Relaxed structures from a DFT study of one Mo atom on free-standing pristine monolayer 1T-HfS2

They can include metastable forms and reference structures, such as a clean host or a free molecule. Learned potentials proposed many of the starting structures, and made any amorphous part.

A slab (Hf16MoS32, net moment 2 μB), relaxed in r2SCAN+rVV10:
49
Lattice="14.5334 0 0 -7.2667 12.5863 0 0 0 17" pbc="T T F"
S 4.546 2.627 6.719
S 8.167 2.627 6.718
S 6.356 5.762 6.718
S 6.357 12.062 6.65
S 0.883 2.623 6.751
S 11.831 2.622 6.75
S -0.91 5.778 6.781
S 2.718 5.773 6.761
S 9.996 5.773 6.761
S -2.72 8.912 6.781
S 0.9 8.912 6.781
S 4.529 8.937 6.751
S 8.184 8.937 6.751
S -4.556 12.043 6.751
S 2.736 12.042 6.751
S -0.91 12.056 6.761
Hf 2.742 1.587 8.094
Hf 9.967 1.586 8.092
Hf 6.356 7.841 8.093
Hf 13.624 1.49 8.212
Hf 6.356 1.559 8.192
Hf 0.899 4.707 8.195
Hf 4.524 4.728 8.193
Hf 8.188 4.731 8.192
Hf 11.813 4.703 8.195
Hf -0.912 7.868 8.245
Hf 2.735 7.884 8.196
Hf 9.979 7.883 8.195
Hf -2.746 11.018 8.195
Hf 0.923 11.016 8.195
Hf 4.614 11.057 8.212
Hf 8.099 11.057 8.213
S 4.533 0.543 9.614
S 8.181 0.544 9.613
S -0.91 3.631 9.638
S 2.735 3.656 9.614
S 6.357 3.671 9.605
S 9.978 3.656 9.613
S -2.742 6.809 9.641
S 0.922 6.81 9.642
S 4.559 6.815 9.614
S 8.154 6.815 9.614
S -4.579 9.985 9.639
S -0.91 9.983 9.641
S 2.759 9.986 9.639
S 1.014 0.587 9.701
S 11.699 0.588 9.701
S 6.356 9.841 9.702
Mo 6.356 12.063 10.35

A slab (Hf16MoS32, net moment 2 μB), relaxed in r2SCAN+rVV10:
49
Lattice="14.5334 0 0 -7.2667 12.5863 0 0 0 17" pbc="T T F"
S 8.174 8.822 6.625
S -4.461 12.11 6.623
S 6.274 12.11 6.623
S 0.907 2.634 6.699
S 4.577 2.64 6.7
S 8.173 2.623 6.739
S 11.768 2.641 6.7
S 6.361 5.728 6.7
S 9.986 5.729 6.7
S -0.916 5.766 6.704
S 2.729 5.766 6.704
S -2.718 8.91 6.699
S 0.906 8.923 6.704
S 4.531 8.911 6.699
S -0.877 12.086 6.699
S 2.689 12.087 6.7
Hf -6.361 11.015 7.883
Hf 2.761 1.589 8.074
Hf 13.584 1.591 8.072
Hf 0.907 4.729 8.143
Hf 6.362 7.825 8.073
Hf 9.983 7.826 8.073
Hf -0.908 7.866 8.143
Hf 2.721 7.868 8.143
Hf -2.695 11.043 8.073
Hf 4.506 11.044 8.073
Hf 6.366 1.58 8.188
Hf 9.979 1.58 8.188
Hf -2.718 4.726 8.166
Hf 4.528 4.725 8.165
Hf 8.173 4.712 8.188
Hf 0.904 11.001 8.165
S 4.514 0.51 9.569
S 8.173 0.521 9.617
S 11.832 0.51 9.569
S 0.905 0.606 9.584
S -0.906 3.662 9.573
S 2.719 3.663 9.574
S 6.353 3.673 9.617
S 9.994 3.673 9.617
S -2.733 6.827 9.575
S 0.907 6.818 9.581
S 4.546 6.827 9.574
S 8.173 6.847 9.569
S -4.474 9.925 9.586
S 6.286 9.926 9.584
S -0.92 9.966 9.574
S 2.733 9.966 9.574
Mo 8.172 11.015 10.377

A slab (Hf16MoS32), relaxed in r2SCAN+rVV10:
49
Lattice="14.5334 0 0 -7.2667 12.5863 0 0 0 17" pbc="T T F"
S 1.026 2.65 6.622
S 11.762 2.65 6.622
S 6.393 11.946 6.623
S 4.611 2.626 6.699
S 8.176 2.626 6.698
S 6.393 5.748 6.738
S -0.873 5.759 6.698
S 2.798 5.766 6.699
S 9.989 5.766 6.698
S -2.696 8.892 6.703
S 0.95 8.891 6.703
S 4.581 8.854 6.7
S 8.206 8.854 6.7
S -4.498 12.037 6.698
S -0.873 12.048 6.703
S 2.752 12.036 6.698
Hf -0.873 1.553 7.883
Hf 2.792 1.581 8.072
Hf 9.994 1.581 8.071
Hf 0.983 4.714 8.072
Hf 11.803 4.714 8.071
Hf -0.873 7.85 8.142
Hf -2.687 10.991 8.142
Hf 0.94 10.991 8.142
Hf 4.584 10.951 8.073
Hf 8.202 10.95 8.072
Hf 6.393 1.541 8.164
Hf 4.585 4.704 8.188
Hf 8.2 4.705 8.187
Hf 6.393 7.835 8.188
Hf -4.496 7.852 8.164
Hf 2.749 7.852 8.165
S 1.013 0.465 9.584
S 4.567 0.506 9.573
S 8.221 0.506 9.573
S 11.774 0.466 9.583
S 2.735 3.636 9.569
S 6.394 3.647 9.616
S 10.053 3.636 9.567
S -0.874 3.73 9.583
S -2.686 6.787 9.573
S 0.939 6.787 9.574
S 4.574 6.799 9.617
S 8.213 6.798 9.616
S -0.873 9.944 9.581
S -4.513 9.952 9.573
S 2.767 9.952 9.574
S 6.394 9.973 9.569
Mo -0.873 1.554 10.378

A slab (Hf16MoS32), relaxed in r2SCAN+rVV10:
49
Lattice="14.5334 0 0 -7.2667 12.5863 0 0 0 17" pbc="T T F"
S 4.525 2.615 6.864
S 8.188 2.615 6.864
S -0.91 5.767 6.948
S 2.693 5.787 6.906
S 6.356 5.787 6.864
S 10.02 5.787 6.906
S -2.729 8.917 6.948
S 0.909 8.918 6.948
S -0.91 12.028 6.907
S 0.871 2.652 6.961
S 11.843 2.653 6.962
S 4.496 8.933 6.962
S 8.216 8.933 6.962
S -4.536 12.017 6.962
S 2.716 12.017 6.962
S 6.356 12.063 7.596
Hf 2.724 1.575 8.348
Hf 6.357 1.586 8.292
Hf 9.988 1.574 8.348
Hf 4.548 4.715 8.293
Hf 8.164 4.716 8.292
Hf -0.911 7.867 8.346
Hf 6.357 7.865 8.348
Hf 0.937 4.753 8.387
Hf 11.775 4.751 8.388
Hf 2.712 7.827 8.388
Hf 10.002 7.826 8.387
Hf -2.685 11.026 8.389
Hf 0.863 11.025 8.387
Hf -0.909 1.809 8.513
Hf -6.157 10.897 8.514
Hf 4.337 10.898 8.515
S 6.357 3.672 9.731
S 4.587 0.549 9.779
S 8.126 0.549 9.779
S 2.767 3.701 9.779
S 9.946 3.701 9.779
S -2.714 6.826 9.827
S 0.893 6.826 9.828
S 4.537 6.766 9.779
S 8.176 6.766 9.779
S -0.91 9.95 9.828
S 1.104 0.64 9.93
S 11.608 0.64 9.93
S -0.91 3.807 9.935
S 6.356 9.737 9.93
S -4.426 9.897 9.935
S 2.605 9.897 9.935
Mo 6.356 12.063 10.136

A slab (Hf16MoS32, net moment 2 μB), relaxed in r2SCAN+rVV10:
49
Lattice="14.5334 0 0 -7.2667 12.5863 0 0 0 17" pbc="T T F"
S 1.302 2.755 6.705
S 11.409 2.756 6.704
S -0.91 5.703 7.025
S 2.803 5.801 7.097
S 9.909 5.801 7.097
S -2.752 8.899 7.082
S 0.931 8.899 7.082
S -4.53 12.082 7.073
S -0.91 12.067 7.07
S 2.709 12.082 7.073
Hf -0.911 1.895 7.24
S 4.573 2.692 7.163
S 8.141 2.692 7.163
S 6.356 5.89 7.249
S 4.552 8.917 7.218
S 8.16 8.917 7.217
S 6.356 11.992 7.207
Hf 1 4.725 8.391
Hf 11.713 4.726 8.391
Hf -0.91 7.839 8.442
Hf 6.357 1.605 8.531
Hf -2.688 11.025 8.524
Hf 0.868 11.025 8.524
Hf 2.635 1.541 8.552
Hf 10.079 1.541 8.553
Hf 4.56 4.72 8.62
Hf 8.153 4.719 8.619
Hf -4.552 7.906 8.593
Hf 2.731 7.906 8.593
Hf -6.218 11.073 8.608
Hf 4.396 11.073 8.609
Hf 6.356 7.945 8.722
S -0.911 3.062 9.41
Mo 13.622 0.478 9.464
S 4.564 0.522 9.929
S 8.148 0.522 9.929
S -2.672 6.708 9.905
S 0.851 6.707 9.905
S -0.91 9.911 9.934
S 2.639 3.69 9.957
S 10.074 3.69 9.957
S -4.428 9.928 10.031
S 2.607 9.928 10.031
S 6.357 3.673 10.058
S 4.519 6.856 10.082
S 8.194 6.856 10.081
S 6.356 10.316 10.056
S 1.337 0.381 10.294
S 11.375 0.38 10.296

A slab (Hf16MoS32, net moment 2 μB), relaxed in r2SCAN+rVV10:
49
Lattice="14.5334 0 0 -7.2667 12.5863 0 0 0 17" pbc="T T F"
S 1.372 2.645 6.33
S 6.138 11.225 6.769
S -4.525 11.923 7.007
S 4.657 2.759 7.201
S -0.828 12.043 7.233
S 8.163 8.693 7.265
S 8.227 2.625 7.392
S 11.738 2.738 7.401
S 6.354 5.696 7.435
S -2.672 8.77 7.354
S 2.915 12.125 7.356
S 10.083 5.689 7.524
S 4.46 8.636 7.455
S 0.944 8.827 7.472
S -0.758 5.596 7.738
S 2.546 5.733 7.743
Mo 12.677 0.537 7.914
Hf -0.392 2.997 7.894
Hf 2.621 1.592 8.154
Hf 7.99 11.034 8.364
Hf -2.783 11.028 8.576
Hf 6.317 1.545 8.688
Hf 0.925 11.007 8.734
Hf 9.948 7.927 8.807
Hf 9.955 1.548 8.948
Hf 4.521 4.663 8.889
Hf 8.158 4.678 8.864
Hf 6.383 7.775 8.865
Hf -0.9 7.915 8.918
Hf 4.555 10.764 8.901
S 0.317 0.853 9.08
Hf 2.784 7.895 9.052
Hf 11.736 4.833 9.199
Hf 1.027 4.996 9.596
S 4.356 0.536 9.896
S -4.648 10.101 10.007
S 11.792 0.397 10.157
S 8.09 0.491 10.208
S 2.756 3.337 10.168
S 6.524 9.965 10.164
S -0.958 10.084 10.155
S 6.348 3.562 10.266
S 8.205 6.79 10.294
S 2.626 10.023 10.35
S -0.906 3.629 10.369
S 9.94 3.612 10.415
S 4.607 6.741 10.394
S -2.755 6.956 10.406
S 0.856 7.134 10.67

A slab (Hf16MoS32), relaxed in r2SCAN+rVV10:
49
Lattice="14.5334 0 0 -7.2667 12.5863 0 0 0 17" pbc="T T F"
Mo 11.806 0.525 6.864
S 1.024 2.691 7.066
S 8.055 2.691 7.065
S 11.807 2.852 7.07
S 4.54 8.78 7.065
S 2.525 11.949 7.069
S 6.554 11.949 7.07
S 4.54 2.639 7.174
S -0.907 5.823 7.222
S 2.736 5.762 7.174
S 6.343 5.762 7.174
S 9.987 5.823 7.221
S 0.862 8.888 7.221
S 8.217 8.888 7.221
S -4.496 12.039 7.222
S -0.957 12.039 7.222
S -2.727 8.917 7.27
Hf -0.707 1.692 8.488
Hf 9.787 1.692 8.486
Hf 4.541 10.78 8.486
Hf 2.765 1.563 8.613
Hf 6.315 1.564 8.612
Hf 0.918 4.764 8.613
Hf 8.161 4.763 8.612
Hf 2.693 7.837 8.612
Hf 6.386 7.836 8.612
Hf -2.727 4.722 8.652
Hf 4.539 4.721 8.659
Hf -4.535 7.873 8.708
Hf -0.919 7.873 8.708
Hf -2.727 11.005 8.708
Hf 0.905 11.014 8.652
Hf 8.173 11.013 8.652
S 11.806 0.525 9.403
S 0.914 0.572 10.039
S 8.166 0.572 10.038
S -0.867 3.656 10.039
S 9.946 3.656 10.038
S 2.759 9.936 10.038
S 6.321 9.936 10.039
S 4.54 0.56 10.094
S 2.72 3.671 10.054
S 6.359 3.671 10.053
S -2.727 6.802 10.136
S 0.936 6.802 10.094
S 4.54 6.822 10.053
S 8.143 6.801 10.094
S -4.558 9.974 10.136
S -0.895 9.974 10.136

A slab (Hf16MoS32, net moment 2 μB), relaxed in r2SCAN+rVV10:
49
Lattice="14.5334 0 0 -7.2667 12.5863 0 0 0 17" pbc="T T F"
Mo 11.806 0.526 6.651
S 11.806 2.748 7.298
S 2.616 12.001 7.298
S 6.464 12.001 7.298
S 0.871 2.603 7.36
S 4.54 2.604 7.357
S 8.209 2.602 7.361
S -0.93 5.773 7.386
S 2.707 5.779 7.357
S 6.373 5.778 7.357
S 10.01 5.773 7.386
S -2.727 8.916 7.396
S 0.893 8.932 7.386
S 8.186 8.931 7.385
S 4.54 8.958 7.36
S -4.55 12.044 7.385
S -0.903 12.044 7.386
Hf 10.063 1.532 8.787
Hf 13.55 1.533 8.787
Hf 2.703 1.571 8.803
Hf 6.375 1.573 8.804
Hf 0.895 4.709 8.804
Hf 4.538 4.718 8.753
Hf 8.184 4.708 8.804
Hf -0.897 7.86 8.809
Hf 2.731 7.886 8.803
Hf 6.348 7.882 8.803
Hf 9.975 7.861 8.808
Hf -2.728 11.033 8.808
Hf 4.541 11.101 8.787
Hf -2.728 4.746 8.907
Hf -6.34 10.999 8.905
Hf 0.884 11.001 8.907
S 0.894 0.545 10.248
S 4.54 0.532 10.238
S 8.186 0.546 10.249
S -0.898 3.651 10.248
S 2.731 3.676 10.217
S 6.349 3.676 10.217
S 9.978 3.651 10.249
S 0.913 6.815 10.239
S 4.54 6.81 10.217
S 8.167 6.815 10.238
S 2.747 9.966 10.248
S 6.333 9.965 10.248
S 11.807 0.525 10.349
S -2.727 6.825 10.282
S -4.538 9.962 10.282
S -0.917 9.962 10.283

A slab (Hf16MoS32, net moment 2 μB), relaxed in r2SCAN+rVV10:
49
Lattice="14.5334 0 0 -7.2667 12.5863 0 0 0 17" pbc="T T F"
S 9.94 5.454 6.33
S 6.328 5.633 6.595
S -0.843 5.848 6.607
S 4.488 8.978 6.587
S 8.176 8.961 6.632
S 11.709 2.565 6.653
S 2.754 5.799 6.707
S 0.898 9.027 6.736
S 8.125 2.504 6.847
S 1.073 2.623 6.838
S -2.693 9.25 6.831
S 2.639 12.098 6.794
S 6.342 12.19 6.846
S 4.434 2.488 6.995
S -1.093 12.052 7.104
Hf 10.11 7.593 7.403
Hf 6.286 7.756 7.801
Hf -2.667 4.694 7.95
S -5.134 11.736 7.922
Hf -0.896 1.824 8.102
Hf 8.183 4.673 8.082
Hf 0.933 4.813 8.135
Hf -0.93 7.925 8.112
Hf 2.708 7.911 8.139
Hf 4.504 11.04 8.054
Hf 4.498 4.661 8.195
Hf 10.008 1.582 8.269
Hf 0.867 11.043 8.314
Hf 6.299 1.561 8.425
Hf 2.539 1.555 8.639
Hf -2.83 10.996 8.844
Hf 8.69 9.591 9.106
Mo 7.228 12.053 9.088
S -2.905 6.856 9.257
S 8.323 6.993 9.263
S 10.027 3.762 9.53
S -0.991 3.952 9.546
S 4.634 6.899 9.478
S 11.997 0.463 9.647
S 6.412 3.819 9.647
S 0.904 6.892 9.567
S 6.288 9.853 9.604
S 2.776 9.963 9.611
S 2.713 3.897 9.737
S 8.254 0.545 9.769
S -0.794 9.829 9.799
S 4.559 0.665 9.995
S 0.688 1.363 10.236
S -4.08 9.947 10.67

A slab (Hf16MoS32, net moment 4 μB), relaxed in r2SCAN+rVV10:
49
Lattice="14.5334 0 0 -7.2667 12.5863 0 0 0 17" pbc="T T F"
Hf -0.919 3.565 6.78
S 6.348 11.83 7.023
S 1.096 2.388 7.107
S 11.598 2.39 7.108
S 2.762 5.718 7.185
S 6.346 5.706 7.238
S 9.932 5.718 7.186
S -0.921 5.933 7.196
S 4.523 8.825 7.211
S 8.172 8.824 7.211
S 4.557 2.532 7.296
S 8.136 2.532 7.296
S -2.729 8.891 7.303
S 0.889 8.892 7.302
S -4.495 11.989 7.267
S -0.92 11.99 7.334
S 2.655 11.989 7.266
Mo 13.611 1.244 8.43
Hf 4.576 11.013 8.614
Hf 8.118 11.012 8.614
Hf 6.347 1.51 8.741
Hf 4.567 4.647 8.688
Hf 8.126 4.647 8.688
Hf 1.102 4.806 8.713
Hf 11.592 4.806 8.714
Hf 6.347 7.816 8.683
Hf 2.76 7.905 8.692
Hf 9.934 7.904 8.693
Hf 2.721 1.444 8.76
Hf 9.973 1.443 8.761
Hf -0.92 7.846 8.787
Hf -2.736 10.949 8.771
Hf 0.898 10.95 8.772
S -0.92 3.485 9.404
S 0.806 0.455 10.058
S 11.886 0.455 10.06
S 2.743 3.63 10.141
S 9.95 3.63 10.14
S 4.544 6.765 10.113
S 8.149 6.765 10.113
S -4.61 9.913 10.137
S 2.77 9.913 10.137
S 6.347 9.929 10.074
S 4.519 0.471 10.22
S 8.173 0.471 10.22
S 6.346 3.626 10.16
S -2.778 6.769 10.179
S 0.938 6.769 10.178
S -0.92 9.925 10.219

A slab (Hf16MoS32, net moment 4 μB), relaxed in r2SCAN+rVV10:
49
Lattice="14.5334 0 0 -7.2667 12.5863 0 0 0 17" pbc="T T F"
Mo 11.812 0.527 6.863
S 1.031 2.691 7.068
S 8.063 2.69 7.067
S 11.815 2.852 7.072
S 4.546 8.779 7.065
S 2.533 11.948 7.07
S 6.56 11.949 7.072
S 4.546 2.639 7.177
S -0.9 5.822 7.223
S 2.742 5.761 7.176
S 6.349 5.761 7.175
S 9.993 5.822 7.222
S 0.87 8.887 7.222
S 8.224 8.889 7.222
S -4.491 12.04 7.224
S -0.951 12.041 7.223
S -2.72 8.917 7.27
Hf -0.701 1.692 8.488
Hf 9.793 1.692 8.491
Hf 4.546 10.779 8.485
Hf 2.772 1.563 8.616
Hf 6.321 1.564 8.616
Hf 0.924 4.763 8.616
Hf 8.168 4.763 8.614
Hf 2.699 7.837 8.614
Hf 6.393 7.836 8.612
Hf -2.719 4.722 8.653
Hf 4.545 4.721 8.66
Hf -4.528 7.872 8.708
Hf -0.913 7.873 8.708
Hf -6.352 11.013 8.654
Hf -2.719 11.004 8.709
Hf 0.913 11.013 8.652
S 11.813 0.525 9.403
S 0.92 0.572 10.041
S 8.172 0.571 10.04
S -0.861 3.656 10.041
S 9.953 3.656 10.04
S 2.766 9.936 10.039
S 6.326 9.935 10.038
S 4.547 0.56 10.097
S 2.727 3.671 10.057
S 6.365 3.671 10.056
S -2.72 6.802 10.137
S 0.943 6.802 10.096
S 4.547 6.822 10.055
S 8.149 6.802 10.095
S -4.553 9.974 10.137
S -0.889 9.974 10.137

A slab (Hf16MoS32, net moment 2 μB), relaxed in r2SCAN+rVV10:
49
Lattice="14.5334 0 0 -7.2667 12.5863 0 0 0 17" pbc="T T F"
S 11.434 2.723 6.699
S 1.326 2.751 6.687
S -0.9 5.682 7.016
S 8.137 2.676 7.146
S 2.816 5.79 7.095
S 9.921 5.775 7.085
S -2.742 8.879 7.071
S 0.942 8.878 7.078
S -0.905 12.048 7.06
S -4.519 12.068 7.063
S 2.718 12.055 7.062
Hf -0.873 1.875 7.229
S 4.571 2.673 7.159
S 6.361 5.871 7.241
S 4.557 8.9 7.216
S 8.167 8.895 7.205
S 6.357 11.974 7.197
Hf 1.01 4.711 8.385
Hf 11.724 4.698 8.38
Hf -0.906 7.819 8.435
Hf 10.052 1.524 8.521
Hf 6.348 1.583 8.521
Hf -2.684 11.008 8.517
Hf 0.87 11 8.511
Hf 2.613 1.52 8.554
Hf 4.567 4.697 8.615
Hf 8.159 4.702 8.608
Hf -4.543 7.885 8.577
Hf 2.741 7.887 8.598
Hf -6.204 11.056 8.59
Hf 4.408 11.052 8.609
Hf 6.367 7.926 8.712
S -0.884 3.041 9.4
Mo 13.669 0.458 9.454
S 4.569 0.502 9.922
S 8.153 0.504 9.915
S 10.08 3.667 9.941
S -2.664 6.683 9.894
S 0.858 6.69 9.902
S -0.903 9.892 9.925
S 2.645 3.672 9.954
S 6.366 3.653 10.048
S -4.419 9.901 10.018
S 2.616 9.918 10.028
S 6.371 10.3 10.045
S 4.531 6.839 10.079
S 8.205 6.836 10.07
S 11.403 0.391 10.249
S 1.365 0.335 10.313

A slab (Hf16MoS32, net moment 4 μB), relaxed in r2SCAN+rVV10:
49
Lattice="14.5334 0 0 -7.2667 12.5863 0 0 0 17" pbc="T T F"
S 4.534 2.615 6.864
S 8.197 2.615 6.864
S -0.902 5.767 6.946
S 2.702 5.787 6.905
S 6.365 5.786 6.864
S 10.028 5.787 6.906
S -2.721 8.918 6.946
S 0.918 8.918 6.946
S -0.901 12.028 6.906
S 0.879 2.652 6.961
S 11.851 2.653 6.961
S 4.505 8.933 6.961
S 8.225 8.932 6.96
S -4.527 12.017 6.961
S 2.725 12.017 6.961
S 6.365 12.063 7.596
Hf 2.734 1.575 8.347
Hf 6.366 1.585 8.292
Hf 9.998 1.575 8.348
Hf 4.557 4.716 8.293
Hf 8.173 4.716 8.293
Hf -0.901 7.867 8.341
Hf 6.366 7.866 8.348
Hf 0.945 4.752 8.386
Hf 11.784 4.752 8.387
Hf 2.721 7.825 8.387
Hf 10.011 7.826 8.387
Hf -2.677 11.026 8.388
Hf 0.872 11.025 8.387
Hf -0.902 1.809 8.514
Hf -6.149 10.896 8.512
Hf 4.345 10.896 8.513
S 6.365 3.672 9.731
S 4.596 0.549 9.779
S 8.135 0.549 9.779
S 2.775 3.701 9.778
S 9.955 3.701 9.779
S -2.705 6.826 9.826
S 0.901 6.826 9.825
S 4.545 6.766 9.779
S 8.185 6.766 9.779
S -0.901 9.949 9.826
S 1.114 0.639 9.93
S 11.618 0.64 9.931
S -0.901 3.809 9.934
S 6.365 9.736 9.93
S -4.418 9.898 9.934
S 2.614 9.897 9.934
Mo 6.365 12.062 10.136

A slab (Hf16MoS32, net moment 2 μB), relaxed in r2SCAN+rVV10:
49
Lattice="14.5334 0 0 -7.2667 12.5863 0 0 0 17" pbc="T T F"
S 6.103 12.329 6.267
S 11.278 2.98 6.514
S 2.559 12.14 6.743
S -0.854 5.747 6.914
S 4.668 8.793 6.876
S 0.94 8.886 6.91
S 7.979 2.699 7.097
S 2.767 5.646 7.05
S 9.817 5.882 7.099
S 1.12 2.269 7.24
S 6.317 5.763 7.187
S -2.769 8.958 7.176
S -1.067 12.076 7.173
S 4.411 2.498 7.386
Hf 13.235 1.964 7.481
S 8.32 9.044 7.476
S -4.854 11.91 7.698
Hf 4.643 11.152 7.831
Hf 9.912 1.616 8.246
Hf 11.745 4.801 8.313
Hf 0.98 11.008 8.336
Hf -0.86 7.85 8.366
Hf 2.781 7.904 8.361
Hf 0.908 4.703 8.471
Hf 6.372 7.865 8.532
Mo -7.261 12.576 8.501
Hf 4.5 4.665 8.639
Hf 8.14 4.717 8.638
Hf 6.301 1.561 8.667
Hf -4.465 7.764 8.694
Hf -2.63 10.952 8.758
Hf 2.637 1.418 9.17
S 12.134 0.658 9.305
S -1.037 3.523 9.529
Hf -5.954 10.603 9.522
S 2.87 10.069 9.617
S 8.347 0.491 9.83
S 10.049 3.609 9.83
S 0.964 6.805 9.816
S 6.161 10.3 9.762
S -2.535 6.685 9.908
S -0.698 9.868 9.907
S 4.513 6.921 9.952
S 6.34 3.682 10.093
S 2.613 3.776 10.126
S 8.133 6.82 10.091
S 4.72 0.429 10.26
S -3.998 9.589 10.491
S 1.177 0.24 10.733
